Relaxed structures from a DFT study of gaseous AlMe2(OMe); name: methoxodimethylaluminium

They can include metastable forms and fragments. An ion may have rearranged or come apart. Learned potentials proposed many of the starting structures.

The neutral form of AlMe2(OMe) (1 Al, 3 C, 9 H and 1 O atoms, singlet), relaxed in ωB97X-D3(BJ):
14
pbc="F F F"
Al -0.301 0.17 -0.354
C -1.733 0.417 -1.644
H -2.422 -0.442 -1.674
H -1.335 0.573 -2.662
H -2.329 1.315 -1.403
C 1.212 1.379 -0.116
H 2.164 0.879 -0.366
H 1.302 1.714 0.932
H 1.137 2.278 -0.749
C 0.491 -1.665 1.636
O -0.385 -1.214 0.634
H 1.353 -0.987 1.785
H -0.041 -1.753 2.6
H 0.888 -2.664 1.379

The cation of AlMe2(OMe) (1 Al, 3 C, 9 H and 1 O atoms, charge +1, doublet), relaxed in ωB97X-D3(BJ):
14
pbc="F F F"
Al -0.314 0.058 -0.284
C -1.632 0.499 -1.63
H -2.388 -0.304 -1.605
H -1.159 0.543 -2.622
H -2.1 1.468 -1.4
C 1.136 1.693 -0.377
H 2.003 1.052 -0.596
H 1.003 2.011 0.668
H 0.801 2.379 -1.162
C 0.548 -1.92 1.846
O 0.135 -1.004 0.848
H 1.45 -1.539 2.349
H -0.257 -2.044 2.585
H 0.772 -2.891 1.382

The anion of AlMe2(OMe) (1 Al, 3 C, 9 H and 1 O atoms, charge -1, doublet), relaxed in ωB97X-D3(BJ):
14
pbc="F F F"
Al -0.017 -0.22 -0.737
C -1.713 0.438 -1.564
H -2.409 -0.386 -1.803
H -1.525 0.998 -2.499
H -2.232 1.121 -0.861
C 1.248 1.266 -0.259
H 2.209 0.908 0.15
H 0.783 1.925 0.503
H 1.48 1.89 -1.142
C 0.457 -1.595 1.658
O -0.457 -1.139 0.718
H 1.118 -0.788 2.047
H -0.068 -2.031 2.534
H 1.127 -2.387 1.255
